Relaxed structures from a DFT study of randomly placed Si atoms on Pd sites in Pd2Si (P-62m); 5.8 per 100 lattice sites, or 9% of the Pd sites

They can include metastable forms, forms that only their symmetry keeps from distorting, and reference structures, such as a clean host or a free molecule. Many lattices were held, and may come from another functional. Learned potentials proposed many of the starting structures, and made any amorphous part.

A periodic cell (115 Pd and 74 Si atoms), relaxed in PBEsol with the lattice free:
189
Lattice="0.048 -11.5866 6.37 -10.1801 5.8397 6.3797 -10.1573 -5.7724 -9.5916" pbc="T T T"
Si -10.208 -5.766 -8.044
Si -13.726 -3.818 -6.667
Pd -9.017 -7.358 -6.586
Si -9.814 -9.609 -6.365
Pd -11.927 -5.498 -6.324
Pd -9.373 -4.127 -6.309
Pd -11.094 -11.305 -4.954
Pd -14.354 -5.568 -4.952
Pd -11.247 -8.178 -4.902
Si -9.956 -5.978 -4.892
Pd -7.524 -5.662 -4.835
Si -11.359 -3.572 -4.766
Pd -14.862 -2.316 -4.825
Pd -11.913 -5.724 -3.457
Si -10.251 -13.264 -3.402
Pd -12.476 -1.679 -3.374
Pd -8.807 -11.405 -3.343
Pd -9.372 -4.126 -3.26
Pd -5.243 -5.629 -3.189
Si -13.583 -3.889 -3.196
Si -6.841 -3.769 -3.183
Si -16.961 -1.998 -3.225
Si -3.431 -1.93 -3.159
Si -10.031 -1.81 -3.214
Pd -12.646 -9.921 -3.122
Si -13.524 -7.644 -3.139
Si -6.829 -7.402 -3.125
Pd -9.227 -7.308 -3.122
Pd -15.976 -4.338 -3.122
Si -10.216 -9.535 -3
Si -6.843 -11.501 -1.975
Pd -11.21 -15.06 -1.845
Pd -8.263 -13.92 -1.84
Pd -17.922 0.441 -1.837
Pd -7.952 -9.214 -1.677
Pd -18.211 -3.671 -1.668
Pd -14.77 -2.278 -1.658
Si -13.558 -0.082 -1.714
Pd -10.963 -11.562 -1.581
Pd -14.882 -9.254 -1.57
Pd -11.491 -7.904 -1.578
Pd -4.825 -7.856 -1.551
Si -17.13 -5.864 -1.6
Si -14.402 -5.854 -1.592
Si -10.278 -5.733 -1.575
Pd -7.549 -5.575 -1.573
Pd -11.665 -3.627 -1.572
Pd -4.619 -3.475 -1.558
Pd -10.864 -0.05 -1.593
Si -13.522 -11.563 -1.528
Pd -8.085 -2.203 -1.507
Si -16.847 -1.97 -0.282
Pd -8.475 -11.532 -0.203
Pd -5.761 -10.117 -0.237
Si -10.392 -2.063 -0.159
Si -8.88 0.038 -0.173
Pd -15.544 0.063 -0.239
Si -6.816 -15.393 -0.096
Si -10.015 -13.382 -0.145
Si -10.068 -9.607 -0.064
Pd -15.842 -4.376 -0.076
Pd -12.55 -9.96 0.009
Si -16.907 -9.547 -0.035
Si -13.467 -7.719 0.006
Pd -9.19 -7.305 -0.02
Pd -15.937 -7.245 0.046
Si -3.386 -1.983 -0.02
Pd -12.441 -13.364 0.069
Pd -15.44 -11.487 0.074
Si -6.754 -7.63 0.067
Pd -5.258 -5.617 0.143
Pd -9.36 -4.232 0.059
Pd -2.393 -4.234 0.102
Si -6.916 -3.837 0.095
Pd -12.708 -1.523 0.074
Pd -1.941 -0.066 0.054
Pd -18.739 -5.787 0.206
Pd -12.036 -5.774 0.203
Si -13.503 -3.806 0.181
Pd -5.841 -1.721 0.183
Pd -8.479 -1.888 1.33
Pd -8.412 1.928 1.428
Pd -15.059 2.32 1.427
Pd -7.992 -13.764 1.498
Pd -4.034 -11.679 1.451
Si -13.482 -11.629 1.522
Pd -10.732 -11.573 1.479
Si -6.682 -11.6 1.463
Pd -7.937 -9.325 1.506
Pd -15.115 -2.127 1.521
Si -13.775 0.13 1.459
Pd -10.824 0.113 1.471
Pd -17.808 -11.674 1.645
Pd -14.724 -9.243 1.591
Pd -4.756 -8.079 1.553
Pd -17.864 -3.296 1.606
Pd -18.099 -8.025 1.727
Pd -11.29 -8.044 1.668
Si -3.371 -5.905 1.653
Pd -7.584 -5.724 1.698
Si -6.825 -0.119 1.747
Si -10.006 -5.819 1.794
Pd -11.49 -3.523 1.76
Pd -1.405 -2.224 1.783
Pd -4.192 -0.228 1.824
Pd -14.242 -5.966 1.899
Si -16.828 -5.666 1.85
Pd -4.311 -3.438 1.91
Si -19.337 -9.795 2.944
Si -16.766 -9.698 2.914
Si -12.043 -5.717 3.03
Pd -12.712 1.653 3.02
Pd -6.003 1.754 3.006
Pd -15.408 -11.662 3.1
Si -10.022 -9.731 3.056
Si -2.204 -4.124 3.08
Si -6.689 -3.954 3.135
Si -10.397 -1.782 3.138
Pd -12.798 -1.413 3.088
Pd -5.812 -13.135 3.167
Pd -8.455 -11.553 3.193
Pd -12.443 -10.091 3.161
Pd -5.802 -10.108 3.181
Si -13.326 -7.886 3.153
Pd -2.43 -7.526 3.217
Pd -5.217 -5.849 3.182
Si -13.6 -3.672 3.156
Si -10.258 1.921 3.214
Si -3.411 -9.721 3.291
Si -6.71 -7.814 3.253
Si -15.789 -7.452 3.333
Pd -9.105 -7.547 3.341
Si -15.956 -3.781 3.29
Pd -9.088 -3.835 3.313
Si -5.691 -1.806 3.281
Pd -8.712 -0.053 3.361
Si -3.168 -1.745 3.528
Pd -14.818 -9.322 4.577
Si -6.685 0.141 4.612
Si -3.394 -5.788 4.742
Si -10.008 -5.71 4.655
Pd -11.613 -3.615 4.737
Pd -4.528 -3.497 4.733
Pd -4.727 -8.085 4.825
Pd -13.731 -5.74 4.826
Pd -7.469 -5.732 4.768
Si -8.05 -2.153 4.832
Pd -11.074 0.051 4.751
Si -13.606 0.153 4.821
Pd -8.076 2.283 4.805
Pd -11.504 3.521 4.758
Si -6.619 -11.638 4.929
Pd -4.145 -11.641 4.869
Pd -1.162 -9.404 4.89
Pd -11.577 -7.679 4.87
Pd -7.967 -9.488 4.986
Pd -16.053 -7.268 5.999
Si -10.298 -9.435 6.238
Pd -9.177 -4.056 6.241
Pd -5.888 -1.564 6.236
Pd -8.677 -0.121 6.226
Pd -12.639 -9.984 6.255
Si -13.678 -7.806 6.347
Pd -2.464 -7.333 6.32
Si -10.157 1.866 6.311
Si -3.324 -9.643 6.364
Si -6.709 -7.738 6.433
Pd -9.146 -7.325 6.357
Pd -5.175 -5.727 6.368
Si -6.699 -3.874 6.409
Si -13.623 -3.708 6.429
Pd -12.642 -1.535 6.399
Si -11.987 -5.663 6.539
Si -10.283 -1.897 6.453
Pd -9.324 4.114 6.488
Pd -5.725 -10.047 6.572
Pd -11.596 -7.799 7.812
Pd -11.427 -3.605 7.923
Pd -4.635 -7.883 7.996
Si -10.019 -5.711 8
Pd -7.511 -5.703 7.965
Pd -8.087 -2.218 8.029
Pd -10.891 0.052 8.109
Si -6.788 -7.611 9.541
Pd -9.223 -7.457 9.454
Pd -12.046 -5.739 9.615
Si -10.158 -1.902 9.613
Pd -9.181 -4.155 9.672
Si -10.19 -5.936 11.175

A periodic cell (115 Pd and 74 Si atoms), relaxed in PBEsol with the lattice free:
189
Lattice="-9.7278 5.6589 -6.9107 -6.4858 -11.2606 -3.4106 -6.5199 -0.0427 13.8364" pbc="T T T"
Pd -14.066 -2.132 -8.742
Si -15.419 -4.897 -8.002
Si -13.805 -3.868 -6.634
Pd -11.391 -5.575 -6.543
Pd -12.295 -1.845 -6.454
Si -12.911 -7.581 -6.438
Pd -11.787 1.761 -6.256
Si -16.295 -5.571 -5.166
Pd -14.701 -2.167 -5.186
Si -13.191 -0.01 -5.177
Pd -7.684 2.259 -5.176
Si -10.469 3.699 -5.243
Pd -10.823 -7.977 -5.026
Si -9.518 -5.93 -5.01
Pd -13.788 -5.651 -5.011
Si -11.096 -3.584 -5.046
Si -10.373 0.16 -4.932
Pd -12.205 -1.606 -3.551
Pd -15.499 -7.167 -3.452
Pd -11.454 -5.592 -3.524
Pd -8.999 -4.079 -3.539
Si -13.018 -7.557 -3.389
Pd -18.023 -5.602 -3.424
Si -6.509 -3.712 -3.433
Si -16.318 -1.918 -3.361
Pd -5.616 -1.505 -3.365
Pd -14.795 -0.036 -3.396
Pd -8.254 0.026 -3.394
Pd -12.192 1.421 -3.411
Si -9.795 -9.508 -3.349
Si -6.341 -7.267 -3.33
Pd -15.465 -4.15 -3.318
Si -9.775 -1.834 -3.262
Pd -5.624 1.446 -3.32
Pd -8.919 4.037 -3.348
Si -13.122 -3.827 -3.18
Pd -8.755 -7.321 -3.122
Si -9.818 1.841 -2.995
Pd -7.2 -5.429 -1.764
Pd -11.26 3.53 -1.783
Si -7.651 -9.128 -1.683
Pd -11.204 -7.787 -1.703
Pd -13.683 -5.765 -1.716
Si -16.332 -5.711 -1.691
Si -9.83 -5.604 -1.714
Pd -11.071 -3.442 -1.67
Pd -7.773 -2.278 -1.712
Si -12.947 -0.118 -1.718
Si -6.503 -0.082 -1.653
Pd -17.668 -3.464 -1.649
Pd -3.864 -3.35 -1.624
Pd -14.351 -2.142 -1.588
Pd -10.517 -0.123 -1.593
Pd -3.841 -0.119 -1.611
Pd -14.48 2.047 -1.617
Pd -7.772 2.139 -1.605
Pd -7.99 -11.248 -0.261
Si -6.37 -7.551 -0.23
Pd -8.822 -7.288 -0.247
Pd -4.87 -5.591 -0.194
Si -14.79 0.018 -0.079
Pd -15.436 -7.16 0.005
Pd -18.083 -5.685 0.046
Pd -15.414 -4.219 -0.023
Pd -8.878 -4.194 0.018
Si -19.585 -3.766 -0.001
Si -6.49 -3.819 0.016
Si -16.402 -2.047 -0.014
Pd -5.636 -1.592 0.02
Pd -5.638 1.403 0.033
Pd -12.22 1.529 -0.033
Si -13.084 3.788 -0.006
Si -9.769 -9.492 0.114
Si -13.023 -7.533 0.096
Pd -11.489 -5.627 0.102
Si -13.043 -3.828 0.084
Si -9.752 -1.949 0.062
Pd -12.13 -1.621 0.144
Pd -8.261 -0.068 0.061
Si -9.794 1.858 0.068
Si -3.203 -1.817 0.187
Pd -1.592 0.035 0.279
Pd -16.735 0.045 1.448
Pd -7.155 -5.883 1.546
Pd -14.428 -2.116 1.598
Pd -14.506 2.103 1.629
Pd -7.775 -9.093 1.697
Pd -10.902 -7.902 1.681
Si -9.634 -5.798 1.661
Si -16.307 -5.696 1.731
Pd -17.622 -3.488 1.666
Si -6.51 -0.051 1.744
Si -13.086 0.044 1.713
Pd -10.549 0.125 1.7
Pd -7.764 2.244 1.674
Pd -11.132 3.411 1.711
Pd -13.761 -5.683 1.755
Pd -4.614 -3.48 1.763
Pd -7.856 -2.278 1.782
Pd -3.972 -0.072 1.814
Pd -20.331 -5.727 1.86
Pd -10.741 -3.475 1.908
Si -19.606 -3.6 3.098
Si -16.318 -1.871 3.096
Si -9.867 -1.64 3.35
Pd -12.256 -1.528 3.315
Pd -18.626 -1.28 3.25
Si -13.116 3.755 3.33
Pd -12.146 -9.77 3.386
Si -9.781 -9.395 3.446
Si -13.058 -7.527 3.445
Pd -11.495 -5.706 3.406
Pd -15.47 -4.138 3.433
Si -13.022 -3.844 3.355
Si -6.527 -3.838 3.412
Pd -8.268 0.082 3.376
Pd -12.29 1.505 3.441
Si -9.852 1.893 3.409
Pd -15.472 4.179 3.402
Pd -15.46 -7.123 3.507
Pd -8.894 -7.133 3.502
Pd -17.99 -5.572 3.514
Si -8.884 -3.986 3.518
Si -3.356 -1.935 3.481
Pd -5.748 -1.575 3.522
Pd -5.681 1.472 3.461
Si -16.273 1.943 3.485
Pd -14.844 0.011 3.617
Pd -10.866 -3.372 4.941
Pd -8.071 -2.114 5.128
Pd -3.935 -0.075 5.071
Pd -10.493 0.021 5.138
Si -6.615 0.021 5.143
Pd -10.531 -11.238 5.193
Pd -14.232 -9.017 5.167
Pd -11.093 -7.868 5.183
Si -9.793 -5.702 5.17
Pd -13.758 -5.599 5.167
Pd -14.059 -2.505 5.198
Si -16.65 -0.543 5.225
Si -12.95 -0.098 5.15
Pd -7.86 2.226 5.181
Pd -14.261 2.414 5.236
Pd -11.062 3.372 5.156
Pd -17.514 -7.932 5.29
Si -16.298 -5.701 5.301
Si -16.62 -3 5.288
Pd -7.134 -5.814 5.372
Si -18.738 -3.936 5.369
Pd -19.859 -6.268 5.464
Si -18.983 -0.066 5.551
Si -12.998 -7.468 6.818
Pd -11.537 -5.512 6.813
Pd -8.973 -4.144 6.847
Si -6.698 -3.619 6.795
Pd -5.732 -1.465 6.841
Pd -14.738 0.02 6.779
Pd -15.338 -7.183 6.927
Si -9.801 -1.843 6.922
Pd -12.143 -1.525 6.938
Pd -8.286 0.03 6.936
Pd -12.18 1.419 6.887
Si -9.81 1.884 6.934
Si -16.029 2.094 6.88
Si -12.863 3.698 6.865
Pd -12.201 -9.746 7.017
Pd -9.029 -7.154 6.987
Si -13.065 -3.75 7.042
Pd -15.495 -4.157 7.14
Si -15.174 4.667 7.235
Si -16.3 -1.755 7.404
Si -9.918 -5.568 8.577
Pd -7.914 -2.259 8.639
Si -6.516 0.054 8.591
Pd -14.53 -9.18 8.726
Pd -11.298 -7.642 8.663
Pd -10.889 -3.347 8.724
Pd -14.22 -2.209 8.706
Si -13.026 0 8.697
Pd -10.526 0.024 8.665
Pd -13.637 -5.659 8.759
Pd -8.241 0.011 10.283
Si -9.78 1.835 10.32
Pd -12.278 -9.662 10.391
Si -8.893 -4.143 10.39
Si -9.774 -1.772 10.361
Pd -11.336 -5.432 10.576
Si -6.655 0.006 12.095
Pd -7.784 -2.182 12.154

A periodic cell (115 Pd and 74 Si atoms), relaxed in PBEsol with the lattice free:
189
Lattice="-9.9181 5.7244 3.3839 0.0121 11.4104 -10.0605 -9.8397 -5.6749 -10.0193" pbc="T T T"
Si -9.636 5.508 -18.416
Pd -11.559 5.791 -16.885
Si -16.534 9.378 -16.949
Pd -9.02 7.22 -16.683
Pd -8.86 4.24 -16.558
Si -13.271 7.534 -16.555
Si -7.25 5.753 -15.171
Pd -7.8 9.281 -15.176
Pd -14.619 9.389 -15.166
Pd -17.109 11.484 -15.123
Pd -13.722 5.552 -14.99
Si -10.071 5.709 -14.994
Pd -17.839 7.975 -14.992
Pd -11.381 3.699 -14.883
Pd -11.354 7.689 -14.804
Pd -8.625 4.334 -13.666
Si -9.735 2.039 -13.641
Pd -8.769 7.244 -13.598
Pd -15.567 7.128 -13.502
Si -6.423 7.718 -13.475
Si -9.812 9.505 -13.535
Si -13.294 7.736 -13.355
Si -16.415 9.383 -13.433
Pd -12.249 9.95 -13.39
Pd -5.656 9.939 -13.426
Pd -12.148 1.464 -13.261
Pd -15.601 4.089 -13.325
Si -19.699 7.624 -13.325
Si -13.25 3.609 -13.161
Pd -15.052 11.419 -13.209
Si -11.866 5.704 -13.016
Pd -10.807 3.596 -12.066
Si -10.473 -0.074 -11.877
Pd -10.998 7.914 -11.929
Pd -7.819 2.383 -11.775
Si -9.581 5.702 -11.829
Pd -7.1 5.887 -11.758
Pd -17.636 7.89 -11.755
Si -13.07 11.554 -11.786
Si -16.48 5.647 -11.667
Pd -13.947 5.631 -11.729
Pd -4.7 7.778 -11.729
Pd -14.471 9.088 -11.748
Si -6.536 11.361 -11.718
Pd -10.494 11.666 -11.682
Pd -14.335 13.765 -11.737
Pd -8.026 9.324 -11.63
Si -13.07 0.033 -11.424
Pd -14.285 2.236 -11.383
Si -10.112 1.919 -10.414
Pd -11.635 5.687 -10.28
Pd -14.964 11.406 -10.262
Pd -12.284 9.884 -10.223
Si -6.542 4.014 -10.104
Si -4.996 5.846 -10.127
Si -13.168 7.584 -10.113
Si -10.025 9.304 -10.07
Pd -5.656 9.83 -10.056
Si -8.579 11.389 -10.102
Pd -5.7 12.939 -10.111
Si -16.489 1.922 -9.987
Pd -18.288 5.784 -9.969
Pd -8.995 7.123 -9.994
Pd -15.572 7.151 -10.005
Si -16.273 9.416 -9.951
Si -3.242 9.494 -10.004
Pd -12.367 12.987 -9.965
Pd -9.189 -4.027 -9.881
Si -9.848 -1.652 -9.931
Si -12.219 -1.611 -9.889
Pd -15.054 -0.104 -9.897
Pd -5.801 1.706 -9.924
Pd -9.001 4.119 -9.907
Si -6.654 7.674 -9.95
Pd -1.722 11.468 -9.859
Si -10.075 13.542 -9.918
Pd -8.344 0.315 -9.795
Si -13.273 3.968 -9.834
Pd -15.631 4.187 -9.813
Si -12.385 1.655 -9.595
Pd -8.039 9.377 -8.561
Pd -4.51 7.865 -8.453
Pd -10.496 11.383 -8.516
Pd -7.99 13.431 -8.529
Si -6.436 -0.09 -8.362
Pd -4.503 3.602 -8.414
Si -10.134 5.713 -8.393
Si -3.186 5.735 -8.379
Pd -11.314 7.879 -8.419
Pd -14.309 9.11 -8.395
Pd -1.133 9.101 -8.404
Si -13.166 11.32 -8.445
Si -6.563 11.397 -8.414
Pd -4.052 11.431 -8.357
Pd -14.379 -2.32 -8.268
Pd -7.877 -2.138 -8.274
Si -7.845 2.281 -8.29
Pd -11.344 3.566 -8.314
Si -7.217 5.726 -8.253
Pd -13.847 5.864 -8.269
Pd -11.343 15.07 -8.339
Si -11.083 -3.53 -8.244
Pd -10.662 0.124 -8.19
Pd -14.674 1.997 -8.162
Pd -17.93 3.676 -8.177
Si -16.541 5.84 -8.229
Si -13.212 -0.114 -8.124
Pd -17.193 0.243 -8.135
Pd -8.902 4.2 -6.889
Pd -8.911 7.174 -6.862
Pd -8.257 0.217 -6.752
Pd -5.735 1.643 -6.797
Si -3.281 9.513 -6.82
Pd -5.72 9.815 -6.785
Pd -12.267 12.935 -6.808
Pd -8.998 15.519 -6.839
Si -6.575 -3.708 -6.676
Pd -5.583 -1.511 -6.684
Si -15.189 0.034 -6.651
Pd -15.533 4.21 -6.697
Pd -2.387 4.192 -6.698
Pd -5.004 5.747 -6.66
Pd -2.363 7.3 -6.683
Si -9.846 9.475 -6.652
Pd -12.203 9.926 -6.716
Pd -8.372 11.389 -6.672
Si -9.893 13.281 -6.705
Si -9.754 -1.768 -6.64
Pd -12.171 -1.74 -6.566
Pd -12.361 1.668 -6.551
Si -16.719 2.129 -6.638
Pd -11.64 5.796 -6.556
Pd -5.793 12.853 -6.616
Si -9.941 1.981 -6.544
Si -13.161 3.914 -6.523
Si -6.477 3.887 -6.511
Si -6.517 7.593 -6.516
Si -13.184 7.706 -6.545
Pd -10.571 0.006 -5.056
Pd -4.009 0.173 -5.053
Pd -14.737 2.007 -5.063
Pd -0.669 5.738 -5.122
Pd -7.88 9.099 -5.067
Si -13.183 -0.027 -5.032
Si -6.513 0.128 -5.031
Pd -7.802 2.341 -4.977
Pd -11.018 3.574 -4.992
Si -9.769 5.736 -5.002
Pd -13.909 5.807 -4.984
Si -3.249 5.752 -5.005
Pd -11.031 8.024 -5.012
Pd -4.505 7.964 -5.002
Si -6.608 11.236 -5.04
Pd -10.612 11.49 -4.998
Pd -4.547 3.509 -4.946
Pd -7.288 5.698 -4.93
Pd -12.301 1.603 -3.476
Pd -8.322 0.023 -3.391
Si -9.855 1.941 -3.416
Si -3.283 1.964 -3.383
Si -13.115 3.905 -3.355
Pd -11.624 5.788 -3.353
Si -13.183 7.68 -3.354
Pd -8.341 11.33 -3.374
Pd -2.332 4.288 -3.336
Pd -8.978 7.245 -3.282
Si -6.582 7.545 -3.275
Si -9.9 9.508 -3.324
Pd -5.721 1.585 -3.215
Si -6.52 3.869 -3.227
Pd -8.926 4.162 -3.218
Pd -4.963 5.764 -3.2
Pd -1.491 2.243 -1.669
Pd -11.219 3.519 -1.671
Pd -11.187 7.991 -1.656
Pd -3.939 -0.061 -1.628
Pd -4.429 3.481 -1.616
Si -9.894 5.737 -1.634
Pd -7.319 5.755 -1.605
Pd -7.878 9.169 -1.58
Pd -8.101 2.026 -1.455
Si -6.646 3.723 -0.134
Si -9.888 9.486 -0.106
Si -3.341 1.833 0.016
Si -13.19 3.897 -0.008
Pd -11.675 5.781 -0.03
Pd -8.997 4.266 0.13
Pd -9.054 7.26 0.111
Si -10.027 5.817 1.765
